Relaxed structures: amorphous Zn33Sn27Mg21Ge19 oxide

A learned potential made each cell by melting and quenching, and DFT then relaxed it at 0 K.

A cell of the glass, with its volume free (Ge8Mg9O61Sn11Zn14), relaxed in r2SCAN+rVV10:
103
Lattice="10.8109 0 0 0 10.8109 0 0 0 10.8109" pbc="T T T"
Ge 9.471 9.588 0.048
Ge 3.82 4.025 0.132
Sn 4.488 8.384 0.11
O 2.557 8.724 0.083
Zn 3.855 0.799 0.245
O 7.646 2.524 0.192
O 6.037 6.853 0.187
Mg 6.956 0.421 0.267
Zn 0.999 7.592 0.49
O 5.217 10.196 0.608
O 4.638 2.563 0.686
O 10.427 3.438 0.689
O 8.774 8.088 0.691
O 1.964 0.852 0.793
O 8.823 0.103 1.022
O 3.947 5.417 1.194
Sn 8.564 4.021 1.293
O 0.07 9.154 1.409
Sn 1.114 2.543 1.585
O 0.853 6.216 1.913
O 6.612 4.478 1.967
Sn 5.652 6.234 2.132
O 4.606 7.978 2.103
Mg 5.844 2.622 2.235
Zn 1.357 10.351 2.184
O 6.661 0.795 2.282
Zn 9.262 8.638 2.474
Mg 2.703 5.61 2.647
Zn 5.357 9.855 2.553
O 2.175 3.687 2.809
Sn 8.6 0.829 2.928
O 0.063 1.199 2.928
O 8.585 2.806 2.907
O 9.079 5.325 2.965
O 7.152 7.366 2.962
O 2.992 10.12 3.222
Ge 0.424 6.517 3.585
O 4.504 5.668 3.824
O 8.82 9.872 3.881
O 4.87 2.485 3.976
Ge 8.25 6.501 3.974
O 2.044 7.152 3.965
O 9.821 7.534 4.1
Zn 9.532 3.793 4.291
Zn 3.885 0.712 4.439
O 5.32 10.069 4.413
Zn 3.09 3.304 4.452
O 0.265 5.106 4.589
Sn 2.628 8.906 4.801
O 0.76 9.672 4.802
Mg 0.499 1.155 4.891
O 7.792 1.266 4.911
Zn 6.331 2.838 5.116
O 2.332 1.685 5.178
Ge 4.215 5.986 5.543
O 7.724 6.585 5.59
O 10.596 2.923 5.707
O 7.869 3.774 5.702
Sn 9.796 9.333 5.688
Sn 6.59 10.69 5.705
O 3.052 4.647 5.926
O 3.92 7.676 5.917
O 3.283 10.221 6.183
O 10.018 0.404 6.346
Mg 8.929 2.123 6.385
O 7.826 9.304 6.451
O 5.75 1.534 6.609
Sn 0.543 4.674 6.58
O 5.446 5.382 6.716
O 1.231 6.54 6.773
Zn 2.293 0.885 6.936
Sn 7.697 5.251 7.078
O 9.998 8.296 7.359
Zn 4.213 4.007 7.532
O 5.633 10.052 7.478
O 9.599 5.083 7.597
Mg 3.803 8.949 7.626
O 3.673 2.253 8.018
Ge 0.675 7.604 8.049
Ge 4.931 0.934 8.159
O 1.939 8.787 8.164
Zn 10.174 0.544 8.338
O 8.767 1.97 8.328
O 1.083 4.073 8.349
Sn 7.006 8.787 8.273
O 1.24 0.961 8.481
O 6.8 4.077 8.514
O 7.359 6.823 8.458
O 5.026 8.042 8.952
Mg 1.964 2.604 9.064
Zn 5.558 6.054 9.181
O 3.792 10.755 9.167
Ge 7.453 2.638 9.265
O 6.179 1.355 9.352
O 4.213 4.73 9.374
Mg 10.495 4.911 9.539
O 0.321 6.833 9.615
O 10.596 9.961 9.623
Mg 1.796 10.165 9.595
O 7.843 9.807 9.72
O 8.75 5.106 10.478
Zn 7.962 6.776 10.457
O 2.173 3.46 10.797

A cell of the glass, with its volume free (Ge8Mg8O59Sn11Zn13), relaxed in r2SCAN+rVV10:
99
Lattice="10.7361 0 0 0 10.7361 0 0 0 10.7361" pbc="T T T"
Ge 7.577 2.322 0.029
O 8.449 7.303 0.145
O 5.592 8.107 0.249
Zn 0.04 2.204 0.282
O 2.765 5.955 0.343
O 6.201 1.342 0.401
Zn 4.283 1.834 0.408
O 1.741 3.129 0.467
O 7.397 3.997 0.602
O 5.329 5.617 0.815
O 0.432 7.119 0.796
Ge 9.768 8.232 0.873
Mg 6.372 10.148 0.908
O 8.978 1.738 0.968
O 2.702 8.837 1.474
O 4.327 0.278 1.857
O 4.531 3.072 1.898
Ge 5.674 7.202 1.882
Zn 2.676 3.642 2.046
Sn 2.157 6.961 1.96
Sn 6.091 4.291 2.217
O 9.357 8.555 2.536
O 6.329 8.726 2.494
O 7.231 0.298 2.688
O 1.679 5.133 2.683
Ge 3.219 9.967 2.707
O 10.664 2.138 2.797
O 6.853 6.083 2.767
O 4.12 6.967 2.81
Zn 5.588 1.448 2.949
Sn 8.7 1.707 3.081
O 7.097 2.9 3.172
O 1.558 10.591 3.191
O 2.473 2.484 3.652
O 1.279 7.532 3.706
Mg 0.135 9.16 3.707
Sn 7.715 9.359 3.759
Ge 1.099 1.448 3.867
O 9.655 4.84 4.012
O 9.38 10.622 3.992
O 4.954 4.487 4.158
Zn 8.25 6.158 4.188
Sn 0.668 5.669 4.307
O 3.858 9.48 4.287
O 4.795 1.596 4.704
Zn 3.801 7.511 4.754
O 8.308 7.894 4.989
O 8.851 1.979 5.149
Sn 3.61 3.218 5.126
O 2.103 4.64 5.422
O 6.532 9.829 5.42
O 0.646 1.321 5.572
Ge 5.793 5.137 5.634
O 0.015 9.509 5.609
Ge 9.773 0.421 5.736
Mg 9.14 3.837 5.691
O 7.495 4.942 5.69
O 5.433 6.846 5.731
Sn 4.826 0.007 5.884
O 0.059 6.42 6.075
O 2.675 7.213 6.449
Mg 6.873 8.105 6.438
O 2.949 2.104 6.692
O 4.799 4.059 6.676
Mg 9.861 8.079 6.743
Zn 1.653 9.075 6.663
O 3.361 9.96 6.937
O 10.569 3.816 7.098
Sn 1.515 5.54 7.178
O 8.974 0.197 7.276
O 5.522 1.123 7.491
Zn 1.177 2.334 7.544
Zn 4.075 7.766 7.686
O 8.291 7.878 7.772
O 5.727 8.665 8.012
Sn 4.249 2.63 8.146
O 0.349 8.998 8.063
Mg 7.242 0.501 8.278
O 2.314 4.033 8.435
Zn 9.623 3.077 8.611
O 4.313 6.157 8.878
O 0.926 6.312 8.904
Zn 3.362 10.369 8.871
Mg 10.096 10.447 8.917
O 0.166 1.551 9.079
O 7.94 2.254 9.058
O 7.043 5.897 9.262
O 2.861 8.642 9.274
Sn 7.156 8.071 9.358
O 3.472 1.36 9.505
O 5.205 3.535 9.63
Mg 0.999 8.169 9.651
Ge 5.494 5.255 9.759
O 7.473 9.986 9.886
Sn 1.385 4.802 10.148
O 10.136 4.236 10.214
Zn 3.851 7.485 10.337
Zn 8.606 5.385 10.444
O 10.424 9.498 10.633

A cell of the glass, with its volume free (Ge7Mg9O58Sn11Zn13), relaxed in r2SCAN+rVV10:
98
Lattice="10.5639 0 0 0 10.5639 0 0 0 10.5639" pbc="T T T"
Sn 8.024 1.406 0.027
Ge 5.124 3.582 0.002
O 0.748 4.86 0.045
O 6.184 5.23 0.126
Sn 2.549 5.924 0.221
O 4.105 7.249 0.237
O 9.753 8.792 0.24
O 4.822 9.93 0.606
Sn 0.342 2.834 0.737
O 8.427 6.858 0.993
O 2.09 10.298 0.958
O 9.912 1.008 1.088
Mg 3.355 1.258 1.119
O 7.558 10.138 1.131
Zn 9.852 5.583 1.274
O 1.632 7.423 1.264
Sn 3.209 8.693 1.323
Ge 8.504 8.633 1.561
Zn 6.651 6.294 1.717
O 2.004 2.568 1.815
O 4.883 3.54 1.782
O 7.49 2.029 1.902
O 9.83 3.779 2.117
O 2.879 5.369 2.156
Mg 5.828 10.051 2.343
O 6.856 8.114 2.547
O 4.557 1.078 2.771
Mg 8.823 0.635 2.873
Sn 6.408 3.278 3.038
Mg 3.186 3.622 3.042
O 10.383 6.299 3.016
O 4.136 8.988 3.025
O 9.322 9.168 3.031
O 7.131 5.158 3.241
Ge 1.591 6.022 3.194
Mg 0.119 3.169 3.796
O 7.145 10.467 3.954
O 10.343 1.242 4.075
Zn 8.884 5.446 4.076
Mg 10.423 7.99 4.132
O 1.619 4.489 4.158
O 1.826 7.424 4.159
Ge 3.71 0.696 4.256
O 4.949 4.174 4.465
Sn 7.254 8.539 4.533
O 2.254 10.275 4.518
O 7.321 2.489 4.586
O 3.081 2.308 4.651
Mg 3.382 8.391 4.723
O 8.658 7.245 5.013
Ge 0.704 0.328 5.226
O 9.719 4.151 5.214
Zn 6.001 5.721 5.186
O 5.51 7.663 5.195
O 4.819 0.04 5.453
O 0.08 9.272 5.621
Sn 6.752 0.931 5.735
Zn 0.934 4.726 6.028
Sn 4.111 3.298 6.098
Zn 8.09 3.537 6.154
O 3.078 5.033 6.512
O 7.275 5.217 6.493
O 7.123 9.606 6.451
O 2.72 7.985 6.644
O 0.87 1.032 6.784
O 5.756 2.286 6.843
O 8.497 1.744 6.902
O 0.252 6.414 6.854
Mg 8.75 6.481 6.915
Zn 5.253 8.663 6.945
Sn 0.705 8.337 7.326
O 3.256 2.275 7.503
Ge 3.209 6.497 7.489
O 0.678 3.724 7.773
O 4.892 6.807 7.806
O 9.256 8.278 7.84
Sn 10.23 2.023 8.032
Zn 8.311 9.963 7.96
Zn 4.72 1.259 8.312
O 4.715 9.836 8.367
Mg 0.267 5.377 8.686
O 8.912 5.753 8.849
O 2.045 6.396 8.825
O 1.383 9.287 8.884
Zn 2.527 3.022 9.045
O 9.505 0.416 9.082
O 6.899 0.383 9.211
Zn 7.806 4.421 9.514
Zn 5.531 6.651 9.587
Zn 8.722 7.553 9.6
O 6.759 8.178 9.594
O 1.13 1.777 9.694
O 6.65 2.937 9.849
O 9.26 2.944 9.819
O 3.685 4.491 9.848
Ge 5.808 9.649 9.751
O 4.23 2.032 10.122
Sn 0.462 10.279 10.334

A cell of the glass, with its volume free (Ge8Mg8O60Sn11Zn14), relaxed in r2SCAN+rVV10:
101
Lattice="10.6837 0 0 0 10.6837 0 0 0 10.6837" pbc="T T T"
O 4.899 1.19 0.054
O 4.675 4.333 0.061
O 7.209 5.774 0.193
O 1.367 0.693 0.327
Sn 10.17 1.511 0.271
O 0.385 8.749 0.357
O 10.351 5.405 0.483
Sn 6.767 1.357 0.637
Mg 2.932 2.043 0.594
O 2.634 6.852 0.869
O 1.833 3.725 0.99
Zn 3.261 5.034 1.138
O 6.686 10.133 1.225
O 8.649 7.957 1.292
O 3.582 9.607 1.318
Mg 6.077 4.576 1.369
Zn 8.603 6.056 1.511
O 10.015 2.937 1.764
Ge 0.414 4.387 1.827
Zn 4.108 7.81 1.791
Zn 1.288 7.9 1.841
O 9.561 0.497 1.98
O 6.417 2.712 1.975
Ge 7.392 8.795 2.121
O 3.371 1.576 2.437
O 5.987 7.808 2.497
Ge 3.068 10.563 2.722
O 4.449 4.731 2.81
O 9.569 5.225 2.959
Mg 4.806 2.714 3.107
O 1.255 5.333 3.114
O 1.57 9.683 3.061
O 6.992 5.339 3.158
Mg 10.249 9.603 3.218
Ge 9.872 1.692 3.298
O 0.051 7.697 3.367
O 8.241 9.198 3.604
O 0.797 2.369 3.665
O 3.625 7.206 3.655
Mg 2.978 5.37 4.005
Sn 5.505 6.447 3.96
O 8.469 2.506 4.085
O 3.931 10.069 4.151
Ge 0.003 6.229 4.348
Sn 8.329 4.494 4.398
O 9.857 0.388 4.594
Mg 2.583 8.583 4.79
O 5.443 2.254 4.881
Ge 0.927 3.257 5.156
O 2.423 4.057 5.257
O 10.283 4.462 5.266
O 8.978 6.607 5.324
Zn 5.044 0.288 5.376
Zn 8.025 1.068 5.384
O 4.616 5.489 5.54
O 6.364 7.41 5.518
Sn 7.911 8.606 5.481
O 1.242 6.678 5.631
O 6.84 10.318 5.815
O 7.203 4.36 6.016
Sn 5.253 3.663 6.22
O 1.269 9.426 6.188
O 0.816 2.073 6.435
O 3.81 8.479 6.375
Mg 10.614 0.215 6.48
Zn 2.43 5.459 6.826
O 3.876 0.872 6.888
O 9.251 9.127 6.868
Mg 4.933 7.053 6.971
Zn 0.246 7.861 7.03
O 8.878 1.24 7.177
Zn 8.035 5.801 7.197
O 3.687 3.726 7.41
Sn 2.857 9.804 7.452
O 6.066 2.791 7.949
O 1.262 4.487 8.068
O 6.396 6.329 8.147
Sn 1.68 2.48 8.183
O 3.535 6.314 8.224
O 1.345 0.401 8.305
O 8.693 4.314 8.348
Sn 8.004 2.432 8.445
Zn 8.248 10.034 8.42
O 10.058 6.775 8.538
Sn 4.843 1.236 8.667
O 1.854 8.722 8.936
O 4.339 9.976 8.879
Zn 4.196 4.636 9.019
O 6.915 0.679 9.139
Sn 10.399 4.893 9.217
O 3.183 2.24 9.372
O 7.736 8.359 9.421
O 0.037 2.781 9.463
Zn 3.071 7.378 9.731
O 9.834 10.567 9.675
Ge 6.611 7.026 9.764
Ge 0.935 10.009 9.871
Zn 9.53 8.014 10.143
O 5.101 7.695 10.424
O 8.315 2.344 10.481
Zn 4.972 9.706 10.673

A cell of the glass, with its volume free (Ge8Mg9O60Sn11Zn13), relaxed in r2SCAN+rVV10:
101
Lattice="10.7721 0 0 0 10.7721 0 0 0 10.7721" pbc="T T T"
O 0.709 0.222 0.013
O 3.767 10.385 0.01
Sn 1.127 3.671 0.145
Ge 5.919 7.827 0.088
Zn 2.994 8.567 0.118
O 1.858 5.494 0.299
Mg 2.432 0.996 0.52
O 4.277 3.991 0.535
Zn 9.115 6.379 0.636
Zn 7.976 10.536 0.621
O 8.924 1.569 0.998
O 7.075 3.311 1.075
O 7.282 7.16 1.103
O 10.077 4.388 1.153
Mg 3.555 5.86 1.232
O 1.529 8.582 1.317
O 1.335 2.291 1.511
O 9.52 9.62 1.494
Zn 10.559 0.769 1.698
Ge 5.588 3.866 1.698
O 5.127 8.351 1.732
Zn 4.836 10.3 1.733
O 6.596 0.258 1.907
O 5.31 5.512 2.274
O 3.513 0.791 2.418
O 10.107 6.834 2.527
Zn 7.708 2.033 2.575
Zn 1.27 7.396 2.718
Sn 6.308 7.123 2.945
O 5.438 2.825 3.139
Zn 9.325 8.621 3.144
Sn 10.111 4.905 3.155
O 2.795 6.232 3.202
Mg 1.532 2.131 3.393
O 8.457 3.812 3.441
O 0.137 0.923 3.633
O 0.949 3.953 3.621
O 7.469 8.541 3.736
Zn 6.811 10.319 3.742
Ge 4.383 1.526 3.758
O 7.922 1.009 4.234
Zn 2.635 4.454 4.187
O 1.834 8.477 4.389
O 3.082 2.364 4.615
O 7.074 6.049 4.624
O 5.01 7.583 4.579
O 5.172 0.288 4.714
O 9.991 9.569 4.817
Sn 9.631 0.889 5.135
O 9.649 5.64 5.05
Sn 3.106 7.054 5.147
Sn 8.234 4.118 5.425
Ge 0.819 9.377 5.542
O 3.607 5.03 5.732
O 9.714 2.756 5.825
O 1.401 5.993 5.813
Ge 6.36 7.223 5.772
O 6.663 3.214 6.111
O 1.864 10.593 6.331
Mg 5.522 10.338 6.517
Zn 2.695 1.709 6.576
Mg 5.101 4.198 6.637
O 6.6 8.722 6.575
Sn 10.298 6.513 6.769
O 0.501 8.308 6.908
O 1.527 3.246 6.955
O 5.916 6.031 7.016
O 3.49 7.703 6.992
O 9.839 0.398 7.108
Ge 2.13 4.894 7.101
O 8.875 4.65 7.337
O 4.331 2.457 7.412
Zn 10.403 3.226 7.64
O 8.583 7.175 7.577
O 6.974 0.283 7.676
Mg 2.448 9.2 7.76
Mg 6.467 2.258 7.893
O 4.237 10.203 8.029
O 0.694 5.529 8.144
Ge 8.619 0.554 8.334
O 3.414 5.02 8.377
Sn 7.461 5.583 8.435
Mg 4.504 6.727 8.397
Mg 7.584 8.721 8.356
O 6 4.104 8.697
O 8.234 2.181 8.914
O 6.477 7.214 9.228
Sn 4.216 3.276 9.33
O 1.709 8.506 9.415
O 8.822 10.016 9.503
Ge 4.976 10.706 9.52
O 10.524 3.165 9.589
O 5.456 1.595 9.727
Zn 1.083 6.639 9.69
O 2.508 2.497 9.912
O 8.303 5.091 10.134
O 6.232 9.527 10.134
O 10.107 7.424 10.184
O 4.271 7.117 10.449
Sn 8.767 3.218 10.641
Sn 0.084 9.164 10.721

A cell of the glass, with its volume free (Ge8Mg8O60Sn11Zn14), relaxed in r2SCAN+rVV10:
101
Lattice="10.6022 0 0 0 10.6022 0 0 0 10.6022" pbc="T T T"
Sn 9.316 3.111 0.434
Zn 6.147 10.472 0.379
Zn 6.426 4.586 0.609
O 3.272 8.32 0.596
O 2.372 2.226 0.793
Ge 7.942 8.108 0.792
O 7.959 9.845 0.834
O 10.148 1.363 0.889
O 1.03 9.619 0.962
O 7.566 2.336 1.138
O 2.394 5.314 1.217
O 6.302 7.654 1.288
O 5.024 3.423 1.416
O 9.209 7.383 1.743
Sn 1.191 0.945 1.868
O 5.052 10.243 1.897
Mg 8.585 0.7 1.988
Mg 3.139 3.752 2.095
O 9.638 3.733 2.333
O 7.043 5.083 2.427
Sn 3.477 9.076 2.43
Mg 0.031 8.575 2.482
Zn 8.983 5.598 2.616
Sn 6.589 3.009 2.859
Zn 1.971 6.145 2.873
O 10.269 10.551 3.045
O 2.558 0.136 3.061
Mg 6.231 6.82 3.152
O 1.832 8.051 3.177
O 1.612 2.541 3.26
O 7.195 1.068 3.406
O 4.645 7.99 3.573
Mg 6.092 10.006 3.577
O 0.221 5.537 3.684
O 3.218 4.943 3.802
O 4.904 2.875 4.006
O 7.238 8.413 3.954
Sn 0.079 3.533 4.082
Zn 3.272 1.586 4.173
O 7.699 3.481 4.536
O 10.104 8.24 4.451
O 4.652 0.141 4.803
Ge 10.197 0.2 4.809
O 5.669 5.658 4.755
O 9.843 1.919 4.963
Ge 4.294 4.313 5.064
Zn 1.351 8.564 5.067
O 8.473 6.335 5.162
Ge 8.478 8.315 5.176
Zn 7.777 1.587 5.263
Mg 4.485 7.113 5.312
O 8.653 10.224 5.389
Zn 10.421 6.148 5.5
O 1.045 10.437 5.699
O 3.194 2.9 5.763
Sn 7.225 4.899 5.89
O 0.22 4.242 6.024
O 3.04 8.344 5.974
Ge 4.221 9.687 6.127
Zn 4.861 1.866 6.36
O 5.52 8.551 6.394
O 5.466 3.847 6.513
O 3.645 5.7 6.523
O 6.649 1.206 6.823
O 0.689 7.39 6.765
O 8.467 8.294 7.028
O 3.65 0.361 7.204
Zn 2.368 3.73 7.237
O 8.232 3.66 7.201
Mg 1.447 0.256 7.583
O 6.763 6.077 7.595
Sn 2.46 6.925 7.693
O 0.988 2.227 7.95
Sn 10.171 3.81 7.942
Zn 6.71 8.36 7.857
Mg 5.019 5.029 8.164
O 1.454 5.159 8.206
O 9.402 5.788 8.244
Sn 9.974 7.812 8.309
Sn 7.128 2.247 8.423
O 2.706 8.797 8.6
O 0.132 9.649 8.69
O 3.278 3.107 9.02
Zn 4.149 10.426 9.025
Ge 7.773 5.847 9.109
O 3.753 6.297 9.12
O 8.974 2.31 9.153
O 6.09 3.7 9.22
O 5.608 9.008 9.359
O 2.205 0.454 9.517
O 5.676 1.082 9.56
O 8.24 7.627 9.637
Ge 1.823 2.297 9.664
O 0.798 7.394 9.755
Ge 1.463 9.167 9.9
O 0.446 3.643 9.997
O 6.129 6.023 9.955
Zn 1.593 5.492 10.18
Zn 4.702 2.639 10.294
Sn 4.823 7.469 10.359
O 8.368 4.85 10.48
